Relaxed point defects in GeSi2O6 (C2)

Each is one defect in a periodic cell, named by the atoms that it adds and removes. Nearby atoms may have rearranged, and its site needn't be the most stable one. Unless it was free, the lattice is the bulk crystal's, which may come from another functional.

O in place of one Si atom (Ge8O49Si15, charge +1, atomic moments summing to 0.8 μB), loosely relaxed in r2SCAN:
72
Lattice="-8.5961 0 -5.486 -8.6945 0 5.4891 -0.0492 9.7958 5.4875" pbc="T T T"
O -10.464 0.386 -3.071
O -6.838 0.434 -2.384
Si -10.924 1.373 -1.878
O -6.607 3.931 -1.589
O -3.761 0.862 -1.375
O -7.945 3.553 -1.379
O -12.289 0.864 -1.187
O -9.706 1.436 -0.795
O -9.878 6.122 -0.665
O -5.915 3.848 -0.32
Ge -8.495 2.367 0.008
Ge -12.947 4.628 0.007
Ge -4.36 4.875 0.02
Ge -8.657 7.174 0.018
O -16.052 1.147 0.54
O -7.248 1.298 0.545
O -11.612 3.653 0.577
O -3.184 3.719 0.578
O -7.42 6.147 0.703
O -13.57 0.533 1.344
O -4.776 0.88 1.305
O -9.093 3.379 1.285
O -4.894 5.859 1.343
O -13.566 5.54 1.38
O -9.21 8.165 1.35
Si -14.986 1.173 1.766
Si -6.233 1.322 1.834
Si -10.581 3.786 1.821
Si -2.092 3.777 1.798
Si -6.367 6.266 1.923
Si -10.655 8.676 1.856
O -14.811 2.809 1.956
O -10.502 0.341 2.357
O -6.169 2.822 2.414
O -10.512 5.292 2.39
O -1.941 5.276 2.383
O -6.248 7.767 2.485
O -6.773 0.309 2.971
O -11.057 2.809 3.016
O -2.607 2.843 3.012
O -6.793 5.267 3.123
O -11.189 7.732 3.066
O -2.557 7.721 3.095
O -15.377 5.514 3.46
Si -10.989 1.296 3.574
Si -6.677 3.744 3.648
Si -11.023 6.224 3.611
Si -2.396 6.208 3.64
Si -15.328 8.627 3.615
Si -6.731 8.715 3.706
O -12.499 5.713 4.103
O -8.124 3.249 4.172
O -3.824 5.722 4.233
O -8.129 8.155 4.302
O -14.172 8.498 4.739
O -9.963 1.182 4.824
O -5.605 3.598 4.858
O -9.993 6.108 4.86
O -5.65 8.66 4.912
Ge -8.723 2.23 5.462
Ge -12.937 9.498 5.458
Ge -4.319 9.651 5.456
Ge -8.696 7.062 5.554
O -11.65 8.481 6.056
O -3.08 8.591 6.081
O -7.51 5.923 6.214
O -9.359 3.242 6.743
O -9.221 8.048 6.902
Si -6.39 6.07 7.373
Si -10.674 8.601 7.352
O -6.335 7.59 7.904
O -8.162 8.234 9.73

O in place of one Si atom (Ge8O49Si15, charge -1, atomic moments summing to 0.9 μB), loosely relaxed in r2SCAN:
72
Lattice="-8.5961 0 -5.486 -8.6945 0 5.4891 -0.0492 9.7958 5.4875" pbc="T T T"
O -10.232 0.186 -3.14
O -6.684 0.391 -2.381
Si -10.848 1.096 -1.951
O -6.197 3.621 -1.891
O -8.21 2.896 -1.706
O -12.312 0.61 -1.441
O -3.7 0.814 -1.275
O -9.869 5.996 -0.761
O -9.903 1.075 -0.625
O -5.564 3.425 -0.629
Ge -8.406 6.932 -0.457
Ge -8.626 2.197 -0.137
Ge -4.364 4.694 -0.057
Ge -13.155 4.831 0.285
O -3.204 3.564 0.603
O -7.359 6.026 0.624
O -7.341 1.307 0.654
O -11.847 3.748 0.73
O -16.012 1.57 0.856
O -9.149 7.902 1.01
O -9.267 3.261 1.108
O -13.511 0.888 1.23
O -4.84 0.887 1.301
O -4.892 5.701 1.276
O -13.835 5.607 1.709
Si -10.458 8.491 1.688
Si -6.257 1.448 1.846
Si -10.643 3.721 1.811
Si -2.137 3.71 1.827
Si -6.334 6.231 1.827
Si -14.865 1.396 1.963
O -6.08 2.967 2.393
O -10.434 5.184 2.445
O -6.156 7.743 2.385
O -10.478 0.299 2.488
O -2.3 5.155 2.491
O -14.199 2.807 2.615
O -2.425 2.592 2.951
O -11.049 2.757 3.047
O -11.035 7.629 2.963
O -6.743 0.605 3.143
O -6.801 5.355 3.115
O -2.578 7.661 3.095
O -16.019 6.043 3.496
Si -6.654 3.84 3.645
Si -10.963 6.163 3.606
Si -6.642 8.658 3.635
Si -10.945 1.285 3.681
Si -2.521 6.172 3.73
O -8.103 3.272 4.098
O -12.427 5.703 4.158
O -8.09 8.167 4.176
O -3.916 5.905 4.522
O -9.89 1.276 4.922
O -5.687 3.769 4.941
O -9.949 6.119 4.871
O -14.33 8.622 4.851
O -5.598 8.58 4.867
Ge -8.694 2.416 5.509
Ge -8.694 7.166 5.491
Ge -13.012 9.594 5.453
Ge -4.336 9.601 5.523
O -3.079 8.543 6.085
O -7.47 6.173 6.221
O -11.818 8.547 6.175
O -9.363 3.547 6.658
O -9.313 8.15 6.797
Si -10.741 8.611 7.389
Si -6.638 6.396 7.629
O -6.252 7.994 7.787
Si -6.754 8.85 9.079
O -8.221 8.457 9.634

O in place of one Ge atom (Ge7O49Si16, charge +2), loosely relaxed in r2SCAN:
72
Lattice="-8.5961 0 -5.486 -8.6945 0 5.4891 -0.0492 9.7958 5.4875" pbc="T T T"
O -8.266 1.996 -4.114
O -10.481 0.281 -3.051
O -6.936 0.358 -2.539
O -10.863 2.737 -2.478
Si -10.914 1.245 -1.837
Si -6.542 3.817 -1.721
O -12.4 0.933 -1.27
O -8.01 3.287 -1.276
O -3.53 0.955 -1.049
O -9.856 1.173 -0.615
O -9.917 6.06 -0.589
O -5.516 3.661 -0.479
Ge -12.956 4.698 -0.06
Ge -8.605 2.228 -0.006
Ge -8.621 7.075 0.009
Ge -4.196 4.677 0.063
O -11.689 3.649 0.529
O -7.332 1.188 0.583
O -2.809 3.69 0.592
O -7.322 6.059 0.6
O -14.392 1.014 0.685
O -13.536 5.739 1.213
O -9.19 3.21 1.325
O -9.184 8.119 1.303
O -4.876 0.775 1.401
O -4.821 5.64 1.392
Si -10.643 3.775 1.758
Si -6.291 6.171 1.846
Si -6.354 1.232 1.865
Si -15.256 1.513 1.916
Si -1.817 3.732 1.855
Si -10.635 8.575 1.864
O -10.5 5.266 2.338
O -1.625 5.222 2.409
O -6.185 7.69 2.385
O -6.324 2.727 2.497
O -10.367 0.348 2.579
O -14.693 2.846 2.561
O -11.209 2.849 2.973
O -2.473 7.641 3.04
O -6.895 0.301 3.072
O -6.888 5.232 3.068
O -15.353 5.292 3.13
O -11.137 7.668 3.104
Si -10.962 1.415 3.601
Si -6.692 3.759 3.646
Si -10.991 6.147 3.61
Si -2.293 6.143 3.603
Si -15.351 8.567 3.574
Si -6.703 8.662 3.572
O -3.75 5.559 4.03
O -12.421 5.637 4.172
O -8.088 8.12 4.179
O -8.324 3.294 4.289
O -8.429 1.926 4.611
O -14.202 8.469 4.717
O -5.566 8.727 4.719
O -9.744 1.602 4.836
O -9.92 6.027 4.822
O -5.722 3.688 4.911
Ge -13.24 9.736 5.422
Ge -8.727 7.129 5.469
Ge -4.322 9.608 5.553
O -3.104 8.499 6.12
O -7.533 6.054 6.173
O -12.104 8.939 6.468
O -9.458 8.239 6.602
O -8.765 3.309 6.938
Si -6.376 6.18 7.308
Si -10.784 8.71 7.378
O -6.277 7.722 7.771
O -8.175 8.064 9.641

O in place of one Ge atom (Ge7O49Si16, charge -2), loosely relaxed in r2SCAN:
72
Lattice="-8.5961 0 -5.486 -8.6945 0 5.4891 -0.0492 9.7958 5.4875" pbc="T T T"
O -10.662 0.362 -2.987
O -6.811 0.374 -2.492
Si -6.611 3.68 -1.888
Si -11.084 1.385 -1.786
O -8.02 3.198 -1.281
O -12.518 1.008 -1.147
O -3.55 0.973 -1.062
O -9.95 1.21 -0.615
O -5.559 3.63 -0.632
O -10.042 6.244 -0.639
Ge -8.664 2.212 -0.011
Ge -8.732 7.187 0.032
Ge -4.279 4.618 0.053
O -14.9 0.88 0.348
O -11.706 3.755 0.481
O -7.445 1.16 0.677
O -2.987 3.647 0.664
O -7.512 6.099 0.659
O -9.239 3.301 1.242
O -4.926 0.848 1.325
O -4.989 5.64 1.304
O -13.545 5.674 1.328
O -9.274 8.213 1.354
Si -10.69 3.801 1.743
Si -6.41 6.165 1.85
O -13.078 0.657 1.896
Si -14.628 1.227 1.896
Si -6.382 1.252 1.902
Si -1.828 3.771 1.883
Si -10.729 8.671 1.917
O -14.712 2.757 2.416
O -10.554 5.283 2.363
O -2.027 5.343 2.405
O -6.262 7.67 2.423
O -10.386 0.363 2.484
O -6.33 2.75 2.493
O -11.269 2.832 2.892
O -2.655 7.804 3.031
O -6.787 0.243 3.068
O -2.533 2.878 3.115
O -15.479 5.193 3.063
O -6.944 5.243 3.072
O -11.213 7.679 3.09
Si -10.964 1.407 3.567
Si -11.038 6.175 3.635
Si -2.497 6.294 3.59
Si -6.709 8.687 3.606
Si -6.844 3.742 3.664
Si -15.259 8.576 3.705
O -8.399 3.393 4.105
O -8.554 1.897 4.158
O -12.443 5.65 4.216
O -3.952 5.841 4.165
O -16.731 8.151 4.249
O -8.126 8.23 4.238
O -9.802 1.623 4.763
O -9.917 6.11 4.796
O -14.097 8.438 4.81
O -5.58 8.658 4.776
O -5.762 3.724 4.866
Ge -4.454 4.734 5.421
Ge -8.718 7.157 5.502
Ge -4.352 9.652 5.518
Ge -13.238 9.79 5.649
O -11.762 8.744 6.025
O -7.406 6.155 6.074
O -3.165 8.542 6.151
O -9.339 8.106 6.825
O -9.071 3.414 7.016
Si -6.402 6.15 7.345
Si -10.781 8.718 7.291
O -6.26 7.638 7.926

O in place of one Ge atom (Ge7O49Si16, charge +1, atomic moments summing to 0.9 μB), loosely relaxed in r2SCAN:
72
Lattice="-8.5961 0 -5.486 -8.6945 0 5.4891 -0.0492 9.7958 5.4875" pbc="T T T"
O -8.313 1.945 -3.986
O -10.526 0.26 -3.027
O -6.907 0.352 -2.511
O -10.87 2.737 -2.459
Si -10.928 1.25 -1.824
Si -6.534 3.794 -1.723
O -12.411 0.953 -1.238
O -7.992 3.263 -1.25
O -3.545 0.92 -1.109
O -9.855 1.151 -0.612
O -9.903 6.08 -0.603
O -5.506 3.652 -0.478
Ge -12.971 4.695 -0.077
Ge -8.599 2.196 0.003
Ge -8.614 7.096 0.003
Ge -4.178 4.651 0.078
O -11.682 3.655 0.485
O -7.339 1.155 0.618
O -2.807 3.673 0.62
O -7.311 6.083 0.59
O -14.473 1.015 0.677
O -13.542 5.706 1.229
O -9.199 3.198 1.31
O -9.188 8.12 1.309
O -4.85 0.798 1.362
O -4.809 5.658 1.372
Si -10.658 3.748 1.736
Si -6.276 6.181 1.836
Si -6.319 1.239 1.872
Si -15.351 1.527 1.913
Si -1.767 3.707 1.863
Si -10.647 8.567 1.865
O -10.511 5.238 2.323
O -1.653 5.219 2.412
O -6.169 7.698 2.38
O -6.29 2.742 2.472
O -10.293 0.342 2.621
O -14.695 2.833 2.557
O -11.26 2.809 2.913
O -6.87 5.244 3.046
O -2.466 7.652 3.038
O -6.803 0.299 3.089
O -15.36 5.278 3.146
O -11.148 7.634 3.086
Si -10.935 1.418 3.617
Si -6.724 3.759 3.626
Si -10.987 6.117 3.598
Si -2.295 6.151 3.596
Si -15.306 8.571 3.596
Si -6.687 8.661 3.576
O -3.759 5.607 4.049
O -8.321 3.365 4.213
O -12.406 5.602 4.176
O -8.078 8.109 4.173
O -8.475 1.955 4.463
O -14.164 8.46 4.748
O -5.567 8.685 4.745
O -9.791 1.733 4.847
O -9.904 6.016 4.799
O -5.728 3.699 4.882
Ge -8.728 7.125 5.462
Ge -4.315 9.603 5.53
Ge -13.27 9.78 5.462
O -3.099 8.493 6.108
O -7.532 6.073 6.189
O -12.121 9.033 6.535
O -9.495 8.237 6.569
O -8.797 3.314 6.948
Si -6.376 6.165 7.326
Si -10.78 8.742 7.394
O -6.251 7.701 7.802
O -8.148 8.095 9.651

O in place of one Ge atom (Ge7O49Si16, charge -1, atomic moments summing to 0.8 μB), loosely relaxed in r2SCAN:
72
Lattice="-8.5961 0 -5.486 -8.6945 0 5.4891 -0.0492 9.7958 5.4875" pbc="T T T"
O -10.644 0.363 -2.985
O -6.8 0.379 -2.476
Si -6.626 3.683 -1.901
Si -11.082 1.34 -1.763
O -8.072 3.173 -1.38
O -12.523 1.004 -1.15
O -3.526 0.982 -1.045
O -9.954 1.216 -0.594
O -5.608 3.631 -0.627
O -10.016 6.241 -0.632
Ge -8.659 2.228 -0.026
Ge -4.345 4.658 0.016
Ge -8.709 7.201 0.035
O -14.889 0.858 0.371
O -11.682 3.758 0.475
O -7.421 1.192 0.642
O -3.043 3.669 0.648
O -7.494 6.104 0.661
O -9.208 3.323 1.233
O -4.913 0.882 1.324
O -4.987 5.63 1.327
O -13.545 5.679 1.326
O -9.262 8.219 1.355
Si -10.666 3.811 1.738
O -13.059 0.687 1.888
Si -14.613 1.227 1.916
Si -6.381 1.263 1.892
Si -2.011 3.779 1.898
Si -6.414 6.172 1.869
Si -10.718 8.665 1.918
O -14.747 2.774 2.387
O -10.538 5.29 2.365
O -1.963 5.31 2.437
O -6.243 7.673 2.435
O -10.376 0.356 2.494
O -6.358 2.76 2.497
O -11.237 2.839 2.892
O -6.792 0.249 3.049
O -15.508 5.188 3.039
O -2.634 7.781 3.011
O -2.516 2.85 3.125
O -6.955 5.246 3.09
O -11.194 7.685 3.104
Si -10.96 1.407 3.559
Si -11.032 6.178 3.634
Si -2.472 6.298 3.613
Si -6.698 8.689 3.616
Si -6.828 3.749 3.68
Si -15.253 8.586 3.697
O -3.925 5.807 4.147
O -8.533 1.905 4.215
O -8.373 3.377 4.212
O -12.455 5.644 4.187
O -16.724 8.163 4.247
O -8.123 8.222 4.228
O -9.79 1.644 4.766
O -9.938 6.097 4.826
O -14.086 8.427 4.791
O -5.577 8.664 4.793
O -5.74 3.721 4.87
Ge -4.437 4.735 5.433
Ge -8.719 7.161 5.492
Ge -4.348 9.662 5.528
Ge -13.243 9.776 5.644
O -11.762 8.742 6.025
O -7.433 6.125 6.077
O -3.165 8.545 6.162
O -9.327 8.115 6.817
O -9.209 3.302 6.913
Si -6.406 6.159 7.333
Si -10.77 8.72 7.283
O -6.27 7.64 7.917

O in place of one Ge atom (Ge7O49Si16, charge -3, atomic moments summing to 0.9 μB), loosely relaxed in r2SCAN:
72
Lattice="-8.5961 0 -5.486 -8.6945 0 5.4891 -0.0492 9.7958 5.4875" pbc="T T T"
O -10.671 0.359 -2.971
O -6.847 0.413 -2.478
Si -6.614 3.695 -1.895
Si -11.096 1.375 -1.771
O -8.021 3.226 -1.276
O -3.597 1.014 -1.182
O -12.525 1.003 -1.13
O -9.939 1.205 -0.623
O -5.562 3.646 -0.639
O -9.958 6.235 -0.646
Ge -8.665 2.223 -0.013
Ge -4.256 4.626 0.015
Ge -13.046 4.656 -0.023
Ge -8.687 7.218 0.039
O -14.984 0.839 0.34
O -7.428 1.193 0.672
O -2.992 3.648 0.675
O -11.778 3.66 0.667
O -7.443 6.159 0.671
O -9.25 3.311 1.217
O -4.887 5.767 1.202
O -4.907 0.907 1.301
O -13.571 5.711 1.286
O -9.278 8.207 1.365
Si -6.295 6.247 1.826
O -13.135 0.683 1.853
Si -14.683 1.241 1.87
Si -6.355 1.332 1.895
Si -1.828 3.718 1.892
Si -10.659 3.76 1.858
Si -10.742 8.688 1.885
O -10.527 5.298 2.346
O -14.743 2.776 2.393
O -1.931 5.295 2.417
O -6.185 7.773 2.372
O -10.457 0.329 2.491
O -6.301 2.827 2.471
O -6.758 0.299 3.047
O -11.257 7.681 3.037
O -2.647 7.726 3.016
O -11.111 2.833 3.087
O -2.569 2.874 3.141
O -15.477 5.21 3.056
O -6.688 5.343 3.081
Si -11.047 6.188 3.595
Si -2.433 6.235 3.603
Si -6.691 8.719 3.595
Si -10.771 1.364 3.716
Si -6.887 3.818 3.664
Si -15.271 8.624 3.668
O -8.414 3.66 3.995
O -8.987 1.58 4.12
O -12.449 5.605 4.13
O -3.845 5.721 4.209
O -16.731 8.203 4.247
O -8.099 8.19 4.198
O -9.997 6.179 4.817
O -14.095 8.446 4.752
O -5.588 8.708 4.784
O -5.768 3.694 4.875
O -9.896 1.033 5.114
Ge -8.736 7.17 5.485
Ge -4.336 9.736 5.463
Ge -13.275 9.781 5.648
O -11.814 8.718 6.044
O -7.465 6.141 6.088
O -3.163 8.604 6.111
O -9.356 8.143 6.792
O -9.102 3.253 7.034
Si -6.422 6.168 7.324
Si -10.816 8.701 7.299
O -6.313 7.666 7.889

Si in place of one O atom (Ge8O47Si17, charge +2), loosely relaxed in r2SCAN:
72
Lattice="-8.5961 0 -5.486 -8.6945 0 5.4891 -0.0492 9.7958 5.4875" pbc="T T T"
Si -7.873 0.079 -4.887
O -10.375 0.564 -3.021
O -6.584 0.222 -2.087
Si -6.634 3.552 -1.923
Si -10.955 1.525 -1.818
O -3.956 0.695 -1.562
O -12.408 0.952 -1.375
O -8.046 3.187 -1.241
O -5.446 3.52 -0.808
O -9.932 6.406 -0.693
O -9.989 1.348 -0.537
Ge -8.649 2.268 0.113
Ge -8.657 7.226 0.064
O -11.581 3.902 0.44
O -3.034 3.818 0.584
O -7.435 1.176 0.735
O -7.508 6.15 0.708
O -4.844 0.852 1.205
O -5.01 5.656 1.2
O -9.061 8.639 1.238
O -13.419 0.723 1.305
O -13.543 5.79 1.292
O -9.209 3.315 1.396
Si -6.255 1.337 1.829
Si -10.688 3.852 1.788
Si -1.99 3.899 1.813
Si -6.363 6.137 1.903
Si -10.66 8.887 1.908
Si -14.83 0.95 2.04
O -15.026 2.526 2.32
O -10.455 0.48 2.403
O -6.135 2.83 2.405
O -10.493 5.325 2.435
O -1.823 5.411 2.392
O -6.207 7.64 2.488
O -11.447 2.878 2.844
O -15.466 5.043 2.994
O -10.994 7.789 3.011
O -2.591 7.87 3.01
O -6.622 0.371 3.101
O -2.508 2.999 3.066
O -6.903 5.203 3.095
Si -11.254 1.411 3.479
Si -2.435 6.361 3.544
Si -11.023 6.272 3.636
Si -6.702 3.696 3.66
Si -15.106 8.698 3.677
Si -6.616 8.457 3.839
O -12.509 5.832 4.111
O -3.853 5.86 4.111
O -8.098 3.074 4.182
O -8.112 8.069 4.273
O -16.495 8.677 4.741
O -13.956 8.5 4.768
O -10.452 1.511 4.863
O -5.62 3.705 4.87
O -10.055 6.175 4.931
O -5.532 8.335 5.037
Ge -8.94 2.187 5.448
Ge -13.043 4.709 5.363
Ge -4.386 4.815 5.423
Ge -12.802 9.646 5.422
Ge -4.36 9.6 5.398
Ge -8.741 7.105 5.598
O -11.477 8.67 5.969
O -7.474 6.03 6.12
O -2.973 8.746 6.085
O -9.264 3.327 6.761
O -9.151 8.148 6.96
Si -6.431 6.089 7.35
Si -10.602 8.765 7.331
O -6.521 7.54 8.095

Si in place of one O atom (Ge8O47Si17, charge +4), loosely relaxed in r2SCAN:
72
Lattice="-8.5961 0 -5.486 -8.6945 0 5.4891 -0.0492 9.7958 5.4875" pbc="T T T"
O -10.441 0.46 -3.123
O -6.537 0.332 -2.253
Si -10.983 1.346 -1.861
Si -6.532 3.723 -1.762
O -3.997 0.862 -1.574
O -12.416 0.769 -1.382
O -7.985 3.125 -1.393
O -9.95 1.224 -0.629
O -9.927 6.161 -0.598
O -5.584 3.757 -0.431
Ge -8.629 2.207 -0.05
Ge -8.606 7.077 -0.025
Ge -13.06 4.625 0.069
Si -17.025 0.137 0.194
O -2.77 3.78 0.426
O -7.396 1.189 0.649
O -7.305 6.164 0.613
O -11.85 3.543 0.783
O -9.206 8.512 1.022
O -4.867 0.981 1.226
O -9.224 3.276 1.209
O -13.317 0.793 1.33
O -13.518 5.743 1.339
O -4.769 5.728 1.37
Si -10.624 3.767 1.798
Si -10.711 8.785 1.797
Si -6.334 1.395 1.851
Si -1.917 3.806 1.931
Si -6.24 6.207 1.883
O -10.54 0.285 2.358
O -10.488 5.256 2.368
O -1.841 5.311 2.444
O -6.163 7.733 2.407
O -6.26 2.871 2.458
Si -14.021 1.213 2.676
O -14.381 2.757 2.704
O -11.045 7.714 2.92
O -6.732 0.394 3.068
O -2.546 2.856 3.051
O -15.466 5.161 3.063
O -6.829 5.32 3.09
O -2.583 7.708 3.095
O -10.91 2.834 3.246
Si -11.07 1.201 3.523
Si -10.99 6.229 3.56
Si -15.239 8.706 3.628
Si -6.786 3.812 3.669
Si -2.44 6.2 3.667
Si -6.673 8.563 3.696
O -8.316 3.33 4.031
O -12.445 5.775 4.112
O -3.804 5.589 4.239
O -8.153 8.146 4.166
O -16.759 8.518 4.436
O -9.93 6.064 4.79
O -10.091 1.206 4.877
O -5.633 8.419 4.95
O -14.256 8.578 4.899
Ge -9.693 3.06 5.02
O -5.806 3.677 4.953
Ge -12.948 4.802 5.469
Ge -8.68 7.098 5.485
Ge -12.922 9.563 5.46
Ge -4.513 9.61 5.501
O -11.693 8.46 6.023
O -3.078 8.756 5.981
O -7.428 6.052 6.091
O -9.242 3.245 6.714
O -9.243 8.03 6.863
Si -6.4 6.135 7.345
Si -10.707 8.53 7.301
O -6.388 7.633 7.978

Si in place of one O atom (Ge8O47Si17, charge -2), loosely relaxed in r2SCAN:
72
Lattice="-8.5961 0 -5.486 -8.6945 0 5.4891 -0.0492 9.7958 5.4875" pbc="T T T"
O -10.605 0.353 -2.911
O -6.47 0.386 -1.9
Si -6.678 3.819 -1.752
Si -11.092 1.377 -1.749
O -3.799 0.763 -1.326
O -12.559 1.073 -1.197
O -8.159 3.401 -1.236
O -9.972 1.273 -0.564
O -9.818 6.6 -0.593
O -5.683 3.748 -0.463
Ge -12.906 4.692 -0.119
Ge -8.708 2.311 0.027
Ge -8.465 7.7 0.034
Ge -4.339 4.733 0.093
Si -15.869 0.268 0.505
O -11.651 3.664 0.525
O -7.421 1.278 0.589
O -7.327 6.415 0.585
O -3.024 3.789 0.734
O -4.883 0.902 1.215
O -13.573 5.595 1.217
O -9.23 3.28 1.392
O -4.868 5.808 1.362
O -13.249 0.973 1.631
O -9.286 8.026 1.627
Si -6.331 1.342 1.782
Si -10.708 3.767 1.841
Si -6.332 6.326 1.832
Si -1.876 3.796 1.899
Si -10.709 8.642 2.005
Si -14.741 1.209 2.228
O -10.52 0.382 2.395
O -6.237 2.84 2.369
O -10.622 5.278 2.382
O -1.636 5.285 2.524
O -6.128 7.789 2.5
O -14.863 2.788 2.612
O -6.78 0.303 2.917
O -2.616 7.72 2.906
O -11.298 2.833 3.015
O -6.879 5.314 2.985
O -2.45 2.869 3.105
O -15.419 5.28 3.062
O -11.342 7.696 3.152
Si -11.096 1.325 3.575
Si -6.748 3.81 3.568
Si -11.123 6.183 3.627
Si -2.204 6.346 3.654
Si -6.566 8.588 3.837
O -8.168 3.341 4.159
O -12.527 5.595 4.154
O -3.641 5.739 4.156
O -8.029 8.103 4.29
O -13.951 8.38 4.364
O -5.621 3.733 4.733
O -10.099 1.371 4.83
O -10.034 6.085 4.824
O -5.46 8.323 4.99
Ge -8.6 2.133 5.427
Ge -8.778 7.09 5.504
Ge -4.331 9.564 5.51
Ge -13.44 9.788 5.483
O -12.001 8.773 6.045
O -7.581 5.952 6.103
O -3.03 8.621 6.157
O -9.449 8.218 6.637
O -9.212 3.202 6.755
Si -6.411 6.116 7.223
Si -10.894 8.737 7.199
O -6.244 7.687 7.515
Si -6.596 8.544 8.847
O -8.037 7.972 9.299

Si in place of one O atom (Ge8O47Si17, charge -4), relaxed in r2SCAN:
72
Lattice="-8.5961 0 -5.486 -8.6945 0 5.4891 -0.0492 9.7958 5.4875" pbc="T T T"
O -10.236 0.254 -3.116
O -6.711 0.309 -2.453
Si -10.923 1.183 -1.957
Si -6.468 3.917 -1.79
O -12.413 0.651 -1.562
Si -8.658 4.281 -1.348
O -3.899 0.93 -1.137
O -10.009 1.206 -0.637
O -5.41 3.623 -0.56
O -10.478 6.479 -0.592
Ge -8.689 6.566 -0.215
Ge -8.845 2.429 0.024
Ge -4.162 4.716 0.034
O -7.543 1.259 0.494
O -2.888 3.692 0.642
O -11.788 3.801 0.627
O -7.09 6.238 0.594
O -16.173 1.264 0.7
O -13.636 0.957 1.123
O -9.142 7.878 1.093
O -5.088 0.73 1.391
O -4.727 5.701 1.375
O -12.752 6.094 1.445
O -9.526 2.852 1.629
Si -10.457 8.527 1.749
Si -6.585 1.214 1.781
Si -15.031 1.342 1.858
Si -10.835 3.749 1.934
Si -14.309 6.236 1.869
Si -6.185 6.203 1.888
Si -1.93 3.836 2.001
O -10.898 0.471 2.405
O -6.405 2.689 2.383
O -2.178 5.389 2.41
O -14.855 2.801 2.517
O -10.358 5.164 2.545
O -6.062 7.676 2.528
O -7.171 0.215 2.93
O -2.573 2.662 2.926
O -2.891 7.832 2.918
O -6.763 5.185 3.009
O -11.002 7.674 3.013
O -11.561 2.926 3.152
O -14.735 5.385 3.165
Si -6.605 3.703 3.626
Si -2.765 6.368 3.579
Si -11.229 1.425 3.655
Si -10.852 6.216 3.696
Si -6.716 8.609 3.683
O -4.187 5.809 4.077
O -12.327 5.782 4.241
O -8.135 8.149 4.216
O -8.054 3.369 4.273
O -5.363 3.477 4.621
O -10.005 1.374 4.732
O -14.509 8.684 4.779
O -5.64 8.556 4.914
O -9.882 6.193 4.951
Ge -13.178 9.67 5.318
Ge -8.763 2.358 5.49
Ge -4.559 4.863 5.539
Ge -4.425 9.592 5.593
Ge -8.502 7.104 5.802
O -6.264 5.414 6.045
O -11.984 8.629 6.009
O -3.042 8.703 6.121
O -9.501 8.41 6.732
O -9.196 3.384 6.835
Si -10.94 8.771 7.251
O -6.101 7.763 7.774
Si -6.909 8.512 8.985
O -8.222 7.736 9.461

Si in place of one O atom (Ge8O47Si17, charge +3, atomic moments summing to 0.8 μB), loosely relaxed in r2SCAN:
72
Lattice="-8.5961 0 -5.486 -8.6945 0 5.4891 -0.0492 9.7958 5.4875" pbc="T T T"
O -10.503 0.411 -3.112
O -11.05 2.838 -2.348
O -6.522 0.393 -2.213
Si -10.962 1.312 -1.832
Si -6.549 3.727 -1.765
O -3.954 0.772 -1.587
O -7.983 3.062 -1.441
O -12.405 0.779 -1.335
O -9.894 1.14 -0.631
O -9.957 6.231 -0.586
O -5.709 3.873 -0.386
Ge -8.6 2.171 -0.065
Ge -8.631 7.191 -0.053
Ge -12.992 4.656 0.057
Ge -4.346 4.841 0.1
O -7.34 1.183 0.629
O -11.759 3.553 0.644
O -7.415 6.184 0.633
O -3.067 3.776 0.677
O -9.229 8.524 1.038
O -4.809 0.945 1.176
O -9.183 3.24 1.199
O -13.344 0.773 1.335
O -13.485 5.683 1.394
O -4.865 5.898 1.382
Si -6.257 1.372 1.816
Si -10.623 3.655 1.775
Si -10.694 8.718 1.819
Si -6.359 6.255 1.885
Si -2.025 3.831 1.957
O -10.532 0.274 2.253
O -6.116 2.859 2.396
O -10.514 5.139 2.407
O -6.324 7.771 2.43
O -1.914 5.34 2.489
Si -13.966 1.222 2.713
O -14.297 2.776 2.773
O -6.669 0.378 3.028
O -15.516 5.135 3.003
O -10.958 7.646 2.98
O -11.012 2.688 3.077
O -6.863 5.28 3.071
O -2.638 7.763 3.1
Si -10.999 1.134 3.507
Si -6.666 3.765 3.62
Si -10.988 6.15 3.565
Si -15.265 8.691 3.621
Si -2.465 6.265 3.692
Si -6.716 8.634 3.72
O -8.094 3.159 4.124
O -12.394 5.761 4.23
O -8.2 8.263 4.243
O -3.859 5.725 4.265
O -9.791 5.966 4.749
O -10.093 0.834 4.814
O -5.674 3.679 4.89
O -5.649 8.417 4.935
O -14.268 8.554 4.886
Ge -9.479 3.822 4.952
Ge -8.628 7.13 5.506
Ge -12.951 9.54 5.47
Ge -4.454 9.546 5.477
Si -8.647 0.414 5.556
O -7.359 6.069 6.042
O -11.7 8.424 5.989
O -3.158 8.573 6.089
O -9.31 3.443 6.686
O -9.286 7.925 6.9
Si -6.369 6.127 7.344
Si -10.736 8.52 7.284
O -6.342 7.624 7.96
O -8.191 8.467 9.777
